Relaxed point defects in SrAl2O4 (Pnma)

Each is one defect in a periodic cell, named by the atoms that it adds and removes. Nearby atoms may have rearranged, and its site needn't be the most stable one. Unless it was free, the lattice is the bulk crystal's, which may come from another functional.

One interstitial Al atom (Al33O64Sr16, charge +3), loosely relaxed in r2SCAN:
113
Lattice="-9.2311 -5.8118 0 9.2311 -5.8118 0 0 -5.8118 10.5991" pbc="T T T"
O 1.203 -3.428 0.026
O 1.202 -0.93 0.027
O 1.069 -9.482 0.158
O 1.069 -6.5 0.158
O -5.479 -6.737 0.595
O 3.751 -3.43 0.594
O 3.968 -9.467 0.776
O 3.969 -6.516 0.776
Al -0.623 -9.459 1.073
Al -4.042 -7.991 1.067
Al 5.172 -7.993 1.14
Al -0.623 -6.525 1.074
Al 8.378 -6.546 1.139
Al -0.853 -3.625 1.138
Al 5.232 -5.142 1.159
Al -4.001 -5.031 1.158
O -2.859 -9.459 1.469
O -2.859 -6.524 1.47
O 6.471 -6.542 1.527
O -2.76 -3.63 1.526
Sr 2.244 -10.93 1.67
Sr 2.254 -7.994 1.703
Sr 2.245 -5.05 1.669
O -0.221 -10.934 2.269
Sr -7.103 -7.991 2.258
O -0.21 -7.992 2.266
O -0.22 -5.049 2.269
O -0.31 -2.179 2.259
O -4.846 -7.992 3.04
O 4.389 -7.992 3.014
O -4.848 -5.127 2.985
O 4.384 -5.045 2.985
Sr -2.358 -10.89 3.647
Sr -2.364 -7.991 3.582
Sr -2.358 -5.093 3.646
Sr 6.827 -7.992 3.652
O 1.869 -9.453 3.807
O 1.868 -6.53 3.806
O 1.795 -12.325 3.942
O 1.794 -3.657 3.941
Al 0.58 -10.884 4.228
Al 3.902 -9.442 4.227
Al 0.587 -7.992 4.186
Al 3.901 -6.542 4.227
Al 0.58 -5.099 4.228
Al -5.243 -9.459 4.28
Al -5.243 -6.524 4.28
Al -8.765 -7.99 4.386
O -0.639 -9.442 4.526
O -0.639 -6.541 4.525
O -0.679 -12.356 4.588
O -0.678 -3.627 4.588
O 5.64 -9.45 5.128
O 5.639 -6.535 5.128
O -3.562 -9.441 5.151
O -3.562 -6.542 5.152
O -5.585 -10.897 5.439
O 3.647 -10.897 5.439
O -5.583 -7.991 5.451
O 3.634 -7.991 5.454
O 0.603 -10.886 6.107
O 0.609 -7.992 6.081
O 0.603 -5.097 6.108
O 0.59 -13.802 6.179
Al -3.848 -10.899 6.367
Al 5.384 -10.896 6.368
Al -0.623 -9.44 6.425
Al -3.866 -7.992 6.387
Al 5.393 -7.992 6.368
Al -0.623 -6.544 6.424
Al -0.615 -12.328 6.483
Al 8.616 -9.467 6.482
O -1.879 -10.889 6.833
O -1.882 -7.991 6.839
O -1.878 -5.093 6.833
O -1.878 -13.803 6.865
Sr 2.381 -12.35 6.931
Sr 2.361 -9.452 6.895
Sr -6.852 -9.444 6.93
Sr 2.359 -6.532 6.894
O -4.305 -12.318 7.549
O 4.926 -9.476 7.549
O 4.848 -12.346 7.575
O -4.384 -9.449 7.574
O 0.168 -9.434 8.327
O 0.167 -6.549 8.327
O 0.262 -15.277 8.36
O 0.261 -12.33 8.36
O 3.016 -7.991 8.836
Sr -2.31 -9.464 8.914
Sr -2.311 -6.518 8.913
Sr -2.144 -12.339 8.98
O -6.44 -10.912 9.026
O 2.79 -10.882 9.028
Sr 7.086 -9.456 8.979
O 2.738 -13.803 9.09
Al -5.009 -12.269 9.265
Al 4.222 -9.524 9.266
Al 0.335 -7.991 9.43
Al 0.788 -13.803 9.523
Al 3.996 -12.365 9.471
Al -8.451 -10.911 9.487
Al 0.778 -10.884 9.486
Al -5.236 -9.428 9.471
O -3.879 -13.803 9.783
O -4.01 -7.991 9.849
O -3.967 -10.909 9.881
O 5.264 -10.885 9.883
O -0.91 -16.786 10.472
O -0.936 -13.804 10.477
O -0.91 -10.822 10.473
O -1.109 -7.991 10.48
Al 2.572 -7.99 10.484

One interstitial Al atom (Al33O64Sr16, charge +2, atomic moments summing to 0.7 μB), loosely relaxed in r2SCAN:
113
Lattice="-9.2311 -5.8118 0 9.2311 -5.8118 0 0 -5.8118 10.5991" pbc="T T T"
O 1.186 -3.444 0.008
Al 2.591 -2.18 0.009
O 1.186 -0.914 0.008
O 1.059 -9.489 0.162
O 1.059 -6.494 0.162
O -5.427 -6.691 0.604
O 3.804 -3.48 0.605
O 3.945 -9.469 0.767
O 3.945 -6.514 0.767
Al -0.634 -9.463 1.074
Al -4.071 -7.992 1.121
Al 5.154 -7.991 1.137
Al -0.634 -6.521 1.074
Al 8.288 -6.544 1.077
Al -0.943 -3.628 1.077
Al -4.031 -5.054 1.154
Al 5.2 -5.117 1.154
O -2.847 -9.46 1.484
O -2.847 -6.524 1.485
O 6.429 -6.529 1.495
O -2.803 -3.642 1.495
Sr 2.243 -10.955 1.686
Sr 2.247 -7.99 1.7
Sr 2.243 -5.03 1.686
O -0.544 -2.18 2.098
O -0.238 -10.95 2.244
O -0.237 -5.034 2.245
Sr -7.46 -7.991 2.326
O -0.217 -7.992 2.266
O -4.907 -7.991 3.001
O 4.402 -7.991 3.015
O -4.831 -5.095 2.986
O 4.4 -5.075 2.986
Sr -2.339 -10.897 3.641
Sr -2.379 -7.992 3.588
Sr -2.339 -5.085 3.641
Sr 6.861 -7.991 3.652
O 1.877 -9.418 3.808
O 1.877 -6.565 3.808
O 1.956 -12.16 3.984
O 1.956 -3.823 3.984
Al -5.31 -9.47 4.241
Al 3.923 -9.435 4.228
Al 0.6 -7.991 4.179
Al -5.31 -6.512 4.241
Al 3.923 -6.546 4.228
Al 0.638 -10.864 4.252
Al 0.638 -5.119 4.252
O -0.621 -9.448 4.524
Al -8.711 -7.991 4.513
O -0.621 -6.536 4.525
O -0.61 -12.355 4.608
O -0.61 -3.628 4.608
O -3.579 -9.443 5.125
O 5.676 -9.44 5.135
O -3.579 -6.54 5.125
O 5.675 -6.542 5.135
O -5.599 -7.991 5.448
O -5.554 -10.934 5.464
O 3.678 -10.86 5.464
O 3.661 -7.991 5.459
O 0.627 -10.87 6.127
O 0.628 -7.991 6.074
O 0.627 -5.113 6.127
O 0.629 -13.803 6.26
Al -3.886 -7.991 6.348
Al -3.851 -10.898 6.353
Al 5.381 -10.896 6.352
Al -0.601 -9.431 6.423
Al 5.417 -7.991 6.369
Al -0.601 -6.552 6.423
Al -0.593 -12.31 6.516
Al 8.638 -9.484 6.516
O -1.866 -10.89 6.821
O -1.872 -7.991 6.804
O -1.866 -5.092 6.821
O -1.853 -13.803 6.875
Sr 2.41 -12.332 6.942
Sr -6.821 -9.463 6.942
Sr 2.382 -9.439 6.917
Sr 2.381 -6.544 6.917
O 4.852 -12.35 7.555
O -4.3 -12.328 7.561
O 4.931 -9.466 7.56
O -4.38 -9.443 7.556
O 0.177 -9.434 8.305
O 0.177 -6.549 8.305
O 0.257 -15.286 8.365
O 0.257 -12.32 8.365
Sr -2.321 -9.464 8.869
O 3.001 -7.992 8.912
Sr -2.32 -6.518 8.869
Sr -2.156 -12.34 8.989
O -6.437 -10.91 9.021
O 2.794 -10.885 9.021
Sr 7.075 -9.454 8.989
O 2.73 -13.803 9.086
Al -5.018 -12.283 9.288
Al 4.214 -9.512 9.288
Al 0.37 -7.991 9.413
Al 0.786 -13.803 9.529
Al 3.993 -12.361 9.478
Al -8.454 -10.923 9.495
Al 0.776 -10.872 9.495
Al -5.239 -9.433 9.478
O -3.873 -13.804 9.806
O -4.025 -7.991 9.839
O -3.969 -10.9 9.867
O 5.262 -10.895 9.866
O 8.294 -10.97 10.446
O -0.937 -10.826 10.446
O -1.141 -7.992 10.36
O -0.937 -13.803 10.474

O in place of one Sr atom (Al32O65Sr15, charge -2), loosely relaxed in r2SCAN:
112
Lattice="-9.2311 -5.8118 0 9.2311 -5.8118 0 0 -5.8118 10.5991" pbc="T T T"
O 0.913 -9.441 0.046
O 0.912 -0.727 0.045
O 1.015 -6.573 0.157
O 1.015 -3.595 0.156
O 4.006 -9.445 0.744
O -5.224 -6.537 0.743
O 3.942 -6.569 0.79
O 3.943 -3.6 0.789
Al -0.795 -9.394 0.915
Al 8.434 -6.587 0.915
Al -4.065 -7.982 1.133
Al 5.166 -8.001 1.134
Al -0.705 -6.542 1.057
Al 5.179 -5.085 1.139
Al -0.705 -3.627 1.056
Al -4.173 -5.085 1.189
O -2.772 -9.443 1.473
O -2.753 -6.549 1.525
O 6.458 -6.539 1.473
O -2.753 -3.62 1.525
Sr 2.183 -8.459 1.742
Sr -7.051 -7.517 1.746
Sr 2.24 -5.082 1.661
O -0.516 -10.897 2.009
O -0.266 -8.025 2.2
O -0.269 -2.144 2.197
O -0.22 -5.084 2.266
O 0.886 -10.902 2.445
O -4.826 -7.984 3.039
O 4.404 -7.996 3.04
O 4.416 -5.084 3.02
O -4.829 -5.085 3.054
Sr -2.318 -8.003 3.595
Sr 6.913 -7.981 3.595
Sr -2.351 -5.082 3.592
Sr -2.303 -10.896 3.652
O 1.884 -6.545 3.794
O 1.884 -3.624 3.796
O 2.002 -12.435 4.095
O 2.002 -9.357 4.09
Al -5.314 -9.436 4.201
Al 3.93 -9.445 4.24
Al -5.301 -6.535 4.241
Al 3.917 -6.543 4.201
Al 0.612 -5.085 4.159
Al 0.864 -10.896 4.274
Al -8.567 -7.993 4.254
Al 0.662 -7.987 4.251
O -0.537 -12.334 4.518
O -0.538 -9.461 4.516
O -0.6 -6.551 4.527
O -0.598 -3.618 4.528
O -3.548 -9.458 5.119
O 5.677 -9.433 5.124
O -3.555 -6.548 5.124
O 5.683 -6.523 5.119
O -5.592 -10.896 5.431
O 3.683 -10.896 5.494
O -5.543 -8.03 5.483
O 3.687 -7.95 5.482
O 0.666 -5.084 6.049
O 0.655 -13.814 6.113
O 0.688 -10.897 6.129
O 0.656 -7.979 6.111
Al -3.868 -10.897 6.344
Al 5.377 -10.896 6.349
Al -3.852 -8.005 6.349
Al 5.38 -7.976 6.347
Al -0.552 -12.345 6.434
Al -0.55 -9.449 6.433
Al 8.677 -9.447 6.438
Al -0.553 -6.535 6.438
O -1.843 -13.786 6.793
O -1.818 -10.897 6.791
O -1.843 -8.008 6.792
O -1.843 -5.085 6.782
Sr 2.424 -12.367 6.953
Sr -6.824 -9.451 6.962
Sr 2.422 -9.428 6.952
Sr 2.407 -6.529 6.96
O -4.34 -12.338 7.539
O 4.88 -12.349 7.54
O -4.34 -9.455 7.539
O 4.879 -9.443 7.54
O 0.216 -15.254 8.264
O 0.244 -12.344 8.326
O 0.244 -9.448 8.325
O 0.216 -6.539 8.263
Sr -2.258 -12.329 8.924
Sr -2.258 -9.464 8.924
Sr 6.948 -9.435 8.866
Sr -2.283 -6.547 8.865
O -6.464 -10.897 9.027
O 2.759 -13.81 9.056
O 2.743 -10.896 9.087
O 2.761 -7.982 9.055
Al 0.725 -13.798 9.499
Al 4.002 -12.363 9.516
Al -5.207 -12.332 9.489
Al -8.512 -10.896 9.524
Al 0.741 -10.896 9.534
Al -5.208 -9.462 9.49
Al 4.002 -9.429 9.515
Al 0.723 -7.994 9.5
O -3.991 -13.809 9.811
O -3.986 -10.896 9.817
O 5.21 -10.897 9.837
O -3.991 -7.984 9.812
O 8.131 -10.897 10.299
O -1.06 -13.767 10.379
O -0.991 -10.896 10.438
O -1.061 -8.026 10.377

O in place of one Sr atom (Al32O65Sr15, charge -4), loosely relaxed in r2SCAN:
112
Lattice="-9.2311 -5.8118 0 9.2311 -5.8118 0 0 -5.8118 10.5991" pbc="T T T"
O 0.912 -9.421 0.036
O 0.914 -0.755 0.038
O 1.007 -6.57 0.183
O 1.008 -3.606 0.184
O 4.097 -9.397 0.697
O -5.135 -6.588 0.7
O 3.958 -6.564 0.765
O 3.958 -3.613 0.765
Al -0.728 -9.464 1.031
Al 8.504 -6.528 1.031
Al -4.017 -8.007 1.085
Al 5.214 -7.979 1.085
Al -0.719 -6.56 1.082
Al -0.719 -3.62 1.081
Al -4.243 -5.086 1.219
Al 5.178 -5.088 1.155
O -2.79 -9.452 1.503
O -2.714 -6.578 1.532
O 6.441 -6.537 1.504
O -2.719 -3.604 1.531
Sr 2.241 -8.467 1.689
Sr -6.984 -7.519 1.69
Sr 2.238 -5.087 1.679
O 2.199 -10.898 1.957
O -0.376 -10.902 2.229
O -0.247 -8.027 2.25
O -0.223 -5.089 2.276
O -0.247 -2.153 2.251
O 4.384 -5.089 3.037
O -4.859 -7.985 3.051
O 4.369 -8.005 3.053
O -4.69 -5.088 3.09
Al 1.184 -10.898 3.302
Sr -2.394 -7.987 3.597
Sr 6.833 -8.005 3.597
Sr -2.336 -5.09 3.607
Sr -2.255 -10.9 3.711
O 1.86 -6.534 3.821
O 1.861 -3.645 3.819
O 1.873 -12.467 4.008
O 1.875 -9.332 4.01
Al 3.901 -9.456 4.216
Al -5.359 -9.439 4.214
Al -8.67 -7.986 4.223
Al 0.562 -8.002 4.224
Al -5.326 -6.533 4.216
Al 3.872 -6.55 4.215
Al 0.604 -5.088 4.182
O -0.634 -6.527 4.542
O -0.634 -3.651 4.541
O -0.733 -12.503 4.566
O -0.729 -9.303 4.562
O -3.618 -9.448 5.137
O 5.612 -6.542 5.136
O 5.642 -9.444 5.155
O -3.589 -6.546 5.155
O 3.623 -10.902 5.442
O -5.631 -10.9 5.459
O -5.602 -8.003 5.48
O 3.628 -7.986 5.481
O 0.615 -13.833 6.119
O 0.615 -7.969 6.12
O 0.643 -5.089 6.075
O 0.542 -10.902 6.232
Al -0.605 -12.329 6.37
Al -3.899 -10.901 6.358
Al 5.332 -10.9 6.358
Al -0.606 -9.477 6.367
Al 8.646 -9.447 6.449
Al -3.892 -7.994 6.368
Al 5.339 -7.995 6.368
Al -0.586 -6.542 6.449
O -1.895 -13.812 6.846
O -1.942 -10.901 6.8
O -1.893 -7.99 6.843
O -1.87 -5.088 6.806
Sr 2.316 -12.341 6.907
Sr 2.318 -9.465 6.909
Sr -6.867 -9.441 6.971
Sr 2.365 -6.545 6.972
O 4.832 -12.334 7.548
O 4.831 -9.465 7.549
O -4.389 -12.356 7.556
O -4.388 -9.444 7.555
O 0.192 -15.266 8.284
O 0.194 -6.536 8.284
O 0.221 -12.369 8.384
O 0.224 -9.431 8.386
Sr -2.247 -12.34 8.937
Sr -2.245 -9.463 8.935
Sr 6.972 -9.459 8.915
Sr -2.257 -6.529 8.913
O 2.766 -13.806 9.05
O -6.471 -10.901 9.03
O 2.767 -7.994 9.048
O 2.728 -10.901 9.083
Al 0.689 -13.796 9.529
Al 4.003 -12.356 9.472
Al -5.184 -12.343 9.457
Al -5.185 -9.455 9.454
Al 4.003 -9.444 9.472
Al 0.693 -8.004 9.531
Al -8.469 -10.901 9.57
Al 0.721 -10.9 9.556
O -3.962 -13.848 9.767
O -3.984 -10.898 9.782
O 5.22 -10.901 9.83
O -3.962 -7.952 9.768
O -1.07 -13.797 10.439
O 8.16 -10.902 10.42
O -1.069 -8.007 10.439
O -1 -10.902 10.457

O in place of one Sr atom (Al32O65Sr15, charge -1, atomic moments summing to 0.9 μB), loosely relaxed in r2SCAN:
112
Lattice="-9.2311 -5.8118 0 9.2311 -5.8118 0 0 -5.8118 10.5991" pbc="T T T"
O 0.921 -9.442 0.074
O 0.921 -0.725 0.075
O 1.015 -6.57 0.159
O 1.015 -3.599 0.16
O 4.009 -9.44 0.748
O -5.223 -6.541 0.748
O 3.964 -6.567 0.795
O 3.963 -3.603 0.795
Al -0.795 -9.375 0.908
Al 8.436 -6.604 0.909
Al -4.043 -7.975 1.128
Al 5.189 -8.006 1.128
Al -0.711 -6.539 1.058
Al 5.195 -5.085 1.142
Al -0.711 -3.63 1.059
Al -4.183 -5.085 1.185
O -2.742 -9.451 1.484
O -2.742 -6.555 1.525
O 6.49 -6.529 1.486
O -2.741 -3.614 1.525
Sr 2.213 -8.337 1.693
Sr -7.018 -7.643 1.695
Sr 2.244 -5.084 1.657
O -0.444 -10.893 2.055
O -0.256 -8.032 2.214
O -0.255 -2.136 2.214
O -0.223 -5.085 2.266
O 0.893 -10.891 2.511
O -4.819 -7.983 3.031
O 4.412 -7.998 3.03
O -4.823 -5.084 3.039
O 4.42 -5.084 3.018
Sr -2.327 -8.007 3.604
Sr 6.905 -7.976 3.603
Sr -2.347 -5.083 3.591
Sr -2.326 -10.895 3.675
O 1.88 -6.547 3.781
O 1.881 -3.623 3.782
O 1.975 -12.418 4.011
O 1.975 -9.376 4.01
Al 3.947 -9.452 4.213
Al -5.325 -9.435 4.193
Al -8.597 -8.01 4.22
Al 0.633 -7.97 4.219
Al -5.287 -6.528 4.214
Al 3.906 -6.545 4.192
Al 0.61 -5.085 4.15
Al 0.818 -10.899 4.353
O -0.536 -12.318 4.523
O -0.535 -9.475 4.523
O -0.606 -6.551 4.525
O -0.605 -3.619 4.525
O -3.569 -9.451 5.124
O 5.668 -9.436 5.121
O -3.565 -6.545 5.121
O 5.661 -6.532 5.124
O -5.603 -10.897 5.423
O 3.659 -10.896 5.468
O -5.577 -8.011 5.454
O 3.652 -7.971 5.452
O 0.664 -5.085 6.043
O 0.66 -13.807 6.093
O 0.66 -7.987 6.092
O 0.697 -10.897 6.161
Al -3.888 -10.897 6.349
Al 5.37 -10.897 6.344
Al -3.859 -8 6.347
Al 5.372 -7.983 6.347
Al 8.677 -9.45 6.436
Al -0.554 -6.533 6.436
Al -0.554 -12.354 6.452
Al -0.554 -9.44 6.451
O -1.842 -13.79 6.788
O -1.82 -10.897 6.789
O -1.842 -8.004 6.787
O -1.843 -5.085 6.779
Sr 2.43 -12.364 6.982
Sr -6.831 -9.455 6.96
Sr 2.43 -9.431 6.983
Sr 2.4 -6.528 6.96
O -4.355 -12.345 7.534
O 4.88 -12.35 7.533
O -4.355 -9.449 7.535
O 4.88 -9.443 7.532
O 0.223 -15.25 8.275
O 0.242 -12.349 8.327
O 0.243 -9.443 8.328
O 0.223 -6.542 8.275
Sr -2.265 -12.331 8.924
Sr -2.264 -9.461 8.924
Sr 6.956 -9.441 8.864
Sr -2.275 -6.54 8.865
O -6.477 -10.897 9.037
O 2.758 -13.808 9.072
O 2.747 -10.896 9.101
O 2.758 -7.984 9.072
Al 0.723 -13.799 9.503
Al 4.011 -12.361 9.522
Al -5.214 -12.332 9.493
Al -8.487 -10.896 9.54
Al 0.733 -10.896 9.538
Al -5.214 -9.461 9.492
Al 4.011 -9.432 9.522
Al 0.723 -7.992 9.504
O -3.986 -13.813 9.812
O -3.996 -10.897 9.814
O 5.22 -10.897 9.839
O -3.986 -7.981 9.812
O 8.144 -10.896 10.341
O -1.057 -13.763 10.378
O -0.993 -10.896 10.439
O -1.056 -8.029 10.379

O in place of one Sr atom (Al32O65Sr15, charge -3, atomic moments summing to 0.9 μB), loosely relaxed in r2SCAN:
112
Lattice="-9.2311 -5.8118 0 9.2311 -5.8118 0 0 -5.8118 10.5991" pbc="T T T"
O 0.921 -9.443 0.029
O 0.921 -0.734 0.029
O 1.006 -6.572 0.147
O 1.006 -3.606 0.146
O 4.015 -9.447 0.728
O -5.216 -6.542 0.728
O 3.911 -6.571 0.766
O 3.911 -3.605 0.766
Al -0.77 -9.46 0.967
Al 8.462 -6.53 0.968
Al -4.085 -7.997 1.119
Al 5.147 -7.992 1.119
Al -0.707 -6.56 1.06
Al 5.153 -5.089 1.13
Al -0.706 -3.618 1.059
Al -4.172 -5.089 1.181
O -2.84 -9.429 1.462
O 6.392 -6.56 1.462
O -2.762 -6.547 1.524
O -2.762 -3.629 1.525
Sr 2.223 -5.088 1.665
Sr 2.177 -8.541 1.768
Sr -7.054 -7.449 1.768
O -0.618 -10.901 2.055
O -0.255 -8.018 2.212
O -0.254 -2.16 2.213
O -0.229 -5.088 2.265
O 1.431 -10.9 2.38
O -4.846 -7.989 3.044
O 4.384 -8.001 3.043
O 4.384 -5.089 3.02
O -4.835 -5.089 3.059
Sr -2.314 -10.902 3.627
Sr -2.33 -8.018 3.577
Sr 6.902 -7.968 3.577
Sr -2.361 -5.09 3.59
O 1.874 -6.536 3.817
O 1.874 -3.641 3.818
Al 0.874 -10.9 4.122
O 1.995 -12.492 4.16
Al -5.328 -9.443 4.204
Al 3.922 -9.442 4.248
O 1.994 -9.309 4.16
Al -5.309 -6.546 4.248
Al 3.904 -6.545 4.204
Al 0.599 -5.089 4.166
Al -8.585 -8.012 4.256
Al 0.646 -7.976 4.256
O -0.551 -12.357 4.498
O -0.551 -9.444 4.497
O -0.62 -6.547 4.533
O -0.62 -3.631 4.533
O -3.554 -9.462 5.118
O 5.671 -9.435 5.124
O -3.56 -6.554 5.124
O 5.677 -6.528 5.118
O -5.596 -10.9 5.442
O 3.686 -10.9 5.489
O -5.538 -8.044 5.497
O 3.693 -7.944 5.497
O 0.631 -13.827 6.119
O 0.665 -10.901 6.082
O 0.631 -7.975 6.119
O 0.651 -5.089 6.055
Al -3.868 -10.901 6.34
Al -0.559 -12.338 6.4
Al 5.373 -10.901 6.354
Al -0.559 -9.464 6.4
Al 8.661 -9.451 6.445
Al -3.85 -8.013 6.35
Al 5.381 -7.976 6.35
Al -0.57 -6.54 6.445
O -1.859 -13.791 6.795
O -1.832 -10.901 6.786
O -1.859 -8.011 6.795
O -1.859 -5.089 6.789
Sr 2.397 -12.366 6.922
Sr 2.397 -9.436 6.923
Sr -6.838 -9.458 6.964
Sr 2.393 -6.532 6.964
O 4.873 -12.354 7.535
O -4.341 -12.339 7.543
O -4.341 -9.462 7.542
O 4.873 -9.447 7.534
O 0.202 -15.257 8.26
O 0.235 -12.347 8.321
O 0.235 -9.454 8.321
O 0.202 -6.544 8.26
Sr -2.25 -12.341 8.924
Sr -2.249 -9.461 8.925
Sr 6.945 -9.439 8.889
Sr -2.286 -6.551 8.89
O 2.754 -13.813 9.034
O -6.458 -10.9 9.013
O 2.754 -7.988 9.034
O 2.728 -10.901 9.064
Al 0.712 -13.804 9.509
Al 3.984 -12.367 9.495
Al -5.206 -12.335 9.475
Al -8.523 -10.9 9.526
Al 0.732 -10.901 9.53
Al -5.206 -9.466 9.475
Al 3.984 -9.434 9.494
Al 0.713 -7.997 9.509
O -4.003 -13.815 9.796
O -3.978 -10.9 9.805
O 5.194 -10.901 9.825
O -4.003 -7.987 9.796
O 8.144 -10.901 10.283
O -1.065 -13.789 10.402
O -1 -10.901 10.441
O -1.065 -8.013 10.402

O in place of one Al atom (Al31O65Sr16, charge +1), loosely relaxed in r2SCAN:
112
Lattice="-9.2311 -5.8118 0 9.2311 -5.8118 0 0 -5.8118 10.5991" pbc="T T T"
O 0.994 -9.464 0.147
O 0.998 -6.539 0.113
O 0.993 -3.638 0.102
O 0.985 -0.714 0.139
O 3.917 -9.455 0.809
O -5.32 -6.529 0.8
O 3.964 -6.53 0.759
O 3.959 -3.647 0.752
Al -0.781 -9.451 1.014
Al 8.448 -6.527 1.007
Al -4.056 -7.994 1.124
Al 5.179 -7.993 1.139
Al -0.721 -6.544 1.06
Al 5.2 -5.087 1.119
Al -0.731 -3.637 1.062
Al -4.141 -5.089 1.176
O -2.778 -9.43 1.462
O -2.788 -6.537 1.484
O 6.464 -6.547 1.469
O -2.775 -3.625 1.515
Sr -6.991 -7.994 1.585
Sr 2.235 -7.989 1.636
Sr 2.241 -5.094 1.659
Sr 1.995 -10.903 2.026
O -0.436 -10.907 2.085
O -0.245 -7.996 2.239
O -0.233 -5.087 2.252
O -0.223 -2.179 2.274
O -4.812 -8.027 3.012
O 4.438 -7.957 3.013
O -4.858 -5.092 3.036
O 4.435 -5.084 3.013
Sr -2.265 -10.832 3.608
Sr 6.878 -7.971 3.583
Sr -2.367 -7.944 3.575
Sr -2.36 -5.074 3.612
O 2.032 -9.179 3.8
O -7.174 -6.874 3.792
O 1.885 -6.497 3.784
O 1.905 -3.715 3.784
Al -5.286 -9.467 4.209
Al 3.893 -9.399 4.2
Al -8.502 -8.13 4.16
Al 0.641 -8.002 4.182
Al -5.307 -6.581 4.213
Al 3.933 -6.521 4.2
Al 0.608 -5.125 4.161
O -0.611 -6.527 4.538
O -0.602 -3.617 4.527
O -0.554 -12.314 4.635
O 0.345 -11.216 4.602
O -0.715 -9.243 4.654
O -3.548 -9.443 5.136
O 5.64 -9.436 5.128
O -3.593 -6.534 5.136
O 5.713 -6.522 5.126
O -5.572 -10.902 5.432
O 3.593 -10.905 5.424
O -5.569 -8.036 5.462
O 3.667 -7.943 5.458
O 0.561 -10.976 6.009
O 0.641 -13.801 6.07
O 0.651 -7.966 6.106
O 0.656 -5.081 6.063
Al 5.342 -10.893 6.348
Al -3.858 -10.898 6.361
Al 8.668 -9.478 6.436
Al -3.866 -8.003 6.367
Al 5.352 -7.975 6.357
Al -0.564 -6.512 6.44
Al -0.66 -9.34 6.492
Al -0.63 -12.456 6.643
O -1.856 -13.817 6.824
O -1.824 -10.913 6.841
O -1.847 -5.078 6.797
Sr 2.426 -12.38 6.945
Sr 2.392 -9.437 6.905
O -1.878 -7.964 6.85
Sr -6.823 -9.464 6.965
Sr 2.405 -6.524 6.956
O 4.845 -12.352 7.549
O -4.352 -12.342 7.544
O 4.838 -9.441 7.541
O -4.354 -9.453 7.55
O 0.241 -15.241 8.301
O 0.22 -12.344 8.297
O 0.217 -9.487 8.254
O 0.233 -6.549 8.309
Sr 6.955 -9.437 8.898
Sr -2.276 -6.544 8.907
Sr -2.327 -12.335 9.012
O 2.73 -10.902 9.041
Sr -2.299 -9.46 8.974
O 2.731 -13.808 9.075
O -6.501 -10.898 9.059
O 2.72 -7.993 9.068
Al 0.725 -13.829 9.521
Al 4.016 -12.35 9.472
Al -5.269 -12.336 9.516
Al -8.497 -10.898 9.525
Al 0.718 -10.898 9.51
Al -5.256 -9.455 9.523
Al 4.007 -9.451 9.456
Al 0.72 -7.979 9.495
O -4.037 -13.793 9.828
O 5.227 -10.898 9.809
O -4.023 -8.007 9.839
O -4.045 -10.894 9.86
O 8.194 -10.894 10.317
O -1.02 -13.801 10.413
O -1.018 -10.9 10.437
O -1.02 -8.001 10.425
